Relaxed structures: amorphous Co39Fe35Si14Nb12

A learned potential made each cell by melting and quenching, and DFT then relaxed it at 0 K.

A cell of the glass, with its volume free (Co38Fe34Nb12Si14), relaxed in r2SCAN:
98
Lattice="10.6194 0 0 0 10.6194 0 0 0 10.6194" pbc="T T T"
Fe 9.948 1.563 0.235
Fe 1.365 3.087 0.247
Nb 7.632 8.309 0.222
Fe 5.684 0.134 0.343
Co 3.707 4.389 0.525
Si 5.678 6.405 0.477
Co 3.195 1.609 0.802
Nb 7.425 2.309 0.918
Fe 8.388 5.372 0.931
Nb 10.456 7.418 0.892
Nb 2.833 6.902 1.046
Co 1.113 0.402 1.158
Co 3.469 9.848 1.206
Si 9.848 3.593 1.419
Co 6.02 4.391 1.481
Co 1.014 5.067 1.552
Fe 9.679 9.863 1.721
Si 4.853 2.55 2.035
Fe 5.636 8.454 1.991
Si 7.375 10.451 2.062
Fe 1.491 9.013 2.31
Co 1.037 2.436 2.459
Co 4.619 6.223 2.545
Co 5.106 0.329 2.607
Fe 9.271 1.563 2.707
Fe 7.105 6.147 2.692
Fe 8.184 8.268 2.681
Co 8.138 3.892 2.956
Nb 2.955 4.195 2.995
Co 9.536 6.173 3.041
Fe 2.787 0.791 3.095
Si 0.424 0.299 3.446
Fe 1.448 6.672 3.433
Fe 6.788 1.859 3.482
Nb 3.612 8.686 3.624
Fe 0.084 4.17 3.782
Co 5.724 4.382 3.874
Fe 10.482 8.504 3.957
Co 6.311 9.594 4.243
Co 4.562 2.265 4.316
Si 5.969 7.3 4.292
Fe 8.605 10.293 4.328
Fe 3.763 6.332 4.678
Si 8.733 2.49 4.8
Co 8.294 7.517 4.806
Co 4.276 0.111 4.926
Fe 2.118 2.321 4.937
Co 1.658 10.025 5.056
Nb 8.025 4.944 5.242
Co 1.828 5.134 5.278
Si 10.375 6.334 5.328
Fe 4.044 4.146 5.608
Fe 6.825 1.041 5.711
Nb 10.311 0.819 6.026
Co 6.216 3.251 6.089
Co 0.139 3.439 6.059
Fe 1.753 7.776 6.053
Fe 4.699 8.169 6.104
Co 5.783 5.887 6.154
Co 7.095 8.666 6.358
Fe 9.836 8.756 6.4
Si 3.143 10.044 6.692
Fe 4.23 1.875 6.75
Co 8.556 2.68 7.045
Fe 8.482 6.751 7.041
Co 5.455 10.335 6.96
Fe 2.321 3.69 7.108
Si 3.395 6.162 7.129
Co 1.835 1.325 7.205
Co 8.173 10.575 7.313
Co 0.859 5.752 7.393
Si 9.503 4.716 7.7
Co 7.249 4.633 7.8
Fe 1.107 9.602 7.854
Nb 4.777 4.211 8.23
Co 3.665 8.417 8.166
Nb 6.112 7.007 8.372
Nb 6.65 1.828 8.521
Fe 0.447 3.072 8.499
Co 8.389 8.646 8.503
Si 9.506 1.232 8.609
Co 10.391 7.659 8.681
Si 6.35 9.709 8.898
Fe 1.927 7.198 9.032
Nb 3.851 0.224 9.126
Co 3.032 2.584 9.12
Fe 2.243 4.832 9.323
Co 8.486 6.235 9.389
Fe 1.301 0.927 9.481
Co 4.062 6.34 9.466
Fe 8.949 3.471 9.642
Co 0.057 5.322 9.888
Fe 10.209 9.739 9.93
Si 6.775 4.35 9.951
Co 8.035 0.164 10.12
Co 1.906 9.175 10.215
Co 5.146 2.605 10.315
Fe 4.711 8.542 10.331

A cell of the glass, with its volume free (Co40Fe36Nb12Si14), relaxed in r2SCAN:
102
Lattice="10.7455 0 0 0 10.7455 0 0 0 10.7455" pbc="T T T"
Fe 6.72 6.31 0.165
Si 1.056 2.521 0.273
Fe 8.56 10.454 0.314
Nb 3.674 6.047 0.51
Co 5.319 4.062 0.838
Co 2.684 3.884 0.896
Fe 7.875 3.901 1.03
Fe 4.802 8.278 1.008
Si 5.953 1.874 1.139
Fe 0.458 7.017 1.065
Fe 8.744 8.196 1.094
Fe 9.811 1.933 1.186
Co 10.635 4.39 1.225
Co 4.18 0.037 1.322
Si 0.021 10.45 1.453
Fe 6.561 10.175 1.657
Nb 2.337 8.871 1.855
Co 1.826 0.971 1.963
Co 8.709 6.018 2.021
Fe 7.866 1.439 2.336
Co 3.947 2.283 2.268
Co 1.995 5.788 2.31
Co 6.706 7.888 2.338
Fe 5.896 5.733 2.373
Si 10.382 8.207 2.83
Si 3.833 4.48 2.891
Fe 8.945 10.076 2.909
Nb 1.388 3.133 3.018
Si 10.715 5.648 3.206
Fe 3.932 6.965 3.246
Co 4.91 9.339 3.184
Fe 6.35 3.261 3.292
Nb 9.152 3.549 3.333
Co 5.686 0.947 3.418
Co 10.275 1.236 3.41
Fe 3.268 0.283 3.657
Co 0.866 9.922 3.679
Si 7.589 5.604 3.998
Co 8.359 7.755 3.953
Fe 1.476 7.427 4.138
Co 7.204 9.899 4.289
Co 3.217 8.943 4.71
Co 1.409 1.306 4.814
Fe 8.121 1.49 4.779
Nb 3.82 2.589 4.833
Nb 5.911 7.75 5.041
Nb 1.917 4.935 5.06
Nb 5.243 5.019 5.061
Fe 10.141 8.159 5.285
Fe 9.93 0.012 5.45
Co 9.949 5.595 5.378
Fe 5.186 10.544 5.461
Fe 7.822 3.807 5.603
Co 3.364 6.797 5.733
Co 6.086 2.19 5.765
Nb 10.607 2.997 5.857
Si 1.33 9.532 5.893
Co 3.07 0.353 6.201
Co 7.607 6.19 6.203
Co 7.406 0.085 6.443
Co 8.114 8.594 6.535
Fe 1.208 7.217 6.701
Co 2.294 2.769 6.872
Fe 3.638 4.725 7.04
Co 0.795 0.683 7.163
Co 5.19 6.581 7.258
Nb 3.766 8.795 7.257
Fe 6.328 4.418 7.421
Fe 9.545 6.746 7.439
Fe 9.406 1.551 7.55
Si 4.626 2.671 7.539
Co 8.96 4.337 7.628
Fe 10.099 9.434 7.586
Co 0.665 4.86 7.738
Co 5.216 0.504 7.912
Fe 7.209 2.121 7.858
Fe 6.266 9 7.957
Si 2.882 0.598 8.376
Co 2.847 6.458 8.429
Fe 1.588 9.346 8.436
Co 7.207 6.602 8.518
Co 8.026 10.51 8.683
Co 1.138 2.29 8.807
Si 0.584 7.183 8.968
Si 2.659 4.097 9.092
Co 4.991 4.982 9.294
Fe 8.733 8.301 9.263
Si 4.931 7.444 9.387
Fe 10.396 0.541 9.648
Co 5.789 2.676 9.573
Fe 9.842 3.29 9.622
Co 7.431 4.31 9.554
Fe 4.114 9.756 9.868
Si 6.174 0.288 9.997
Co 8.079 1.862 10.204
Nb 9.38 5.886 10.181
Co 2.485 8.027 10.191
Fe 1.269 5.424 10.305
Nb 3.659 1.937 10.382
Co 6.726 8.72 10.392
Fe 0.028 8.949 10.438
Fe 1.861 10.733 10.508

A cell of the glass, with its volume free (Co38Fe34Nb12Si14), relaxed in r2SCAN:
98
Lattice="10.605 0 0 0 10.605 0 0 0 10.605" pbc="T T T"
Si 1.365 8.464 0.021
Si 7.202 5.77 0.103
Fe 1.629 0.291 0.512
Co 9.762 7.574 0.496
Co 3.359 7.03 0.554
Fe 5.798 10.314 0.63
Fe 9.957 1.266 0.766
Fe 7.539 1.598 0.81
Si 0.494 3.455 0.78
Co 6.66 3.76 1.09
Fe 8.342 9.811 1.081
Fe 2.546 4.878 1.317
Fe 9.413 5.424 1.335
Fe 3.821 0.752 1.445
Fe 4.318 3.295 1.459
Fe 5.103 5.766 1.711
Co 1.121 6.917 1.792
Co 2.143 2.444 2.046
Nb 7.544 7.628 2.061
Nb 4.874 8.501 2.133
Co 2.517 8.939 2.078
Nb 10.559 9.53 2.184
Co 9.056 3.272 2.262
Fe 5.992 1.817 2.564
Co 7.484 5.272 2.802
Co 8.662 0.959 2.927
Si 0.198 1.796 2.882
Si 6.806 10.245 2.851
Co 3.149 6.593 3.068
Nb 0.64 4.678 3.24
Co 9.745 7.023 3.151
Fe 2.241 0.173 3.435
Fe 5.459 4.042 3.549
Fe 3.107 4.289 3.51
Si 3.83 2.069 3.661
Co 4.747 0.029 3.846
Co 5.762 6.705 3.816
Fe 8.637 9.205 3.906
Si 7.574 2.953 4.003
Si 1.274 7.846 3.985
Co 10.483 0.145 4.39
Co 9.016 4.792 4.452
Fe 1.615 2.213 4.733
Co 6.383 8.895 4.653
Co 9.735 2.561 4.801
Co 7.998 7.067 4.893
Nb 3.771 8.38 4.876
Co 4.383 5.538 5.09
Fe 5.596 2.24 5.324
Co 6.808 4.969 5.334
Fe 2.088 5.784 5.314
Fe 10.384 6.387 5.368
Nb 7.937 0.703 5.471
Co 1.665 9.714 5.539
Co 3.452 3.423 5.748
Fe 3.237 0.828 5.899
Nb 9.928 8.921 6.061
Fe 0.676 3.899 6.16
Fe 5.362 10.509 6.215
Fe 5.782 7.056 6.295
Si 0.195 1.027 6.479
Si 1.696 7.791 6.667
Si 7.144 3.225 6.804
Co 9.022 4.685 6.817
Co 5.208 4.65 7.137
Co 3.556 6.379 7.138
Co 8.6 6.911 7.177
Nb 7.138 8.978 7.263
Co 3.674 9.141 7.297
Co 9.225 2.413 7.399
Co 1.969 2.171 7.497
Fe 0.544 5.938 7.558
Co 6.831 1.168 7.771
Nb 4.58 2.378 7.872
Si 2.59 4.407 7.931
Co 9.203 10.462 7.857
Nb 1.451 9.972 8.227
Fe 6.702 6.093 8.323
Fe 0.251 3.745 8.642
Co 10.418 7.943 8.636
Si 4.709 7.675 8.688
Fe 5.171 10.263 8.781
Co 2.373 7.446 8.851
Fe 6.918 3.627 9.188
Fe 9.162 5.727 9.204
Co 0.355 1.502 9.26
Si 8.57 1.505 9.341
Co 3.15 0.868 9.372
Fe 8.091 7.988 9.577
Co 7.35 10.247 9.6
Nb 4.509 5.06 9.794
Fe 10.012 9.86 10.036
Fe 2.62 3.007 10.08
Nb 1.123 5.76 10.107
Fe 5.34 1.937 10.327
Fe 9.04 3.593 10.301
Co 3.591 9.258 10.255
Co 5.871 7.668 10.541

A cell of the glass, with its volume free (Co40Fe36Nb12Si14), relaxed in r2SCAN:
102
Lattice="10.7538 0 0 0 10.7538 0 0 0 10.7538" pbc="T T T"
Co 5.211 2.212 0.055
Co 7.179 4.064 0.088
Co 8.637 6.551 0.075
Co 2.423 7.968 0.277
Co 9.548 10.106 0.307
Fe 3.248 3.444 0.564
Fe 1.957 5.649 0.647
Fe 6.334 6.793 0.923
Si 9.249 3.596 1.093
Fe 0.161 8.05 1.143
Co 10.339 5.551 1.255
Fe 6.064 9.154 1.397
Co 5.41 4.512 1.466
Si 8.345 8.439 1.541
Co 1.176 10.281 1.477
Fe 9.893 1.385 1.645
Nb 3.592 9.722 1.556
Fe 5.477 0.707 1.831
Fe 7.118 2.532 1.834
Co 3.988 7.204 1.873
Si 2.471 1.482 2.019
Fe 7.938 0.071 2.324
Nb 0.905 3.543 2.407
Fe 3.22 4.886 2.582
Nb 7.922 5.41 2.57
Si 1.162 6.313 2.743
Fe 4.563 2.698 2.789
Fe 10.068 9.864 2.93
Fe 9.764 7.482 3.197
Co 5.321 6.064 3.318
Co 6.9 7.794 3.299
Fe 1.567 8.689 3.28
Co 8.971 2.661 3.446
Co 0.705 1.001 3.592
Co 3.779 0.596 3.743
Co 10.155 5.1 3.732
Co 5.844 10.085 3.739
Si 6.883 1.449 3.969
Co 6.452 3.713 3.969
Fe 4.115 8.565 4.063
Co 2.945 6.55 4.187
Co 8.194 9.396 4.403
Co 4.332 4.366 4.603
Fe 2.494 2.4 4.662
Co 1.718 4.635 4.779
Fe 0.009 3.025 4.983
Fe 0.637 6.947 4.971
Si 2.086 10.425 4.979
Si 8.483 4.289 5.082
Co 6.67 5.87 5.172
Nb 9.134 0.733 5.332
Fe 5.017 1.977 5.381
Co 10.619 9.301 5.374
Nb 8.741 7.062 5.505
Si 6.169 8.535 5.531
Fe 4.533 6.479 5.814
Co 2.381 8.274 5.8
Co 6.636 0.126 5.919
Co 4.271 10.288 6.048
Co 7.365 2.55 6.14
Co 10.427 5.181 6.143
Co 0.661 1.069 6.155
Co 2.99 1.352 6.837
Nb 3.632 3.948 6.808
Co 2.097 6.059 6.758
Fe 6.01 4.41 6.899
Fe 8.211 9.183 6.916
Fe 1.362 3.363 7.156
Fe 8.208 4.998 7.323
Co 4.147 8.251 7.298
Fe 1.71 9.918 7.286
Fe 6.574 7.177 7.432
Fe 0.191 7.848 7.368
Nb 9.723 2.786 7.498
Co 7.846 0.854 7.883
Fe 5.94 9.739 7.927
Nb 5.285 1.517 8.081
Si 0.255 5.204 8.203
Nb 9.972 10.577 8.226
Fe 4.472 6.096 8.255
Co 8.978 6.848 8.299
Co 1.262 1.254 8.529
Si 7.327 3.109 8.671
Fe 2.326 7.501 8.696
Fe 3.466 10.01 8.769
Si 3.017 2.685 9.003
Co 2.5 4.99 9.079
Fe 6.775 5.844 9.336
Fe 5.06 4.007 9.354
Co 9.13 4.595 9.565
Si 9.911 8.378 9.652
Nb 7.351 8.682 9.706
Co 1.181 9.464 9.705
Fe 9.386 2.029 9.887
Co 0.345 6.53 9.931
Fe 4.782 8.016 9.968
Nb 0.691 3.507 10.193
Si 5.152 10.488 10.271
Nb 7.452 0.74 10.461
Si 0.5 0.792 10.533
Fe 2.92 0.892 10.503
Co 4.174 5.854 10.648
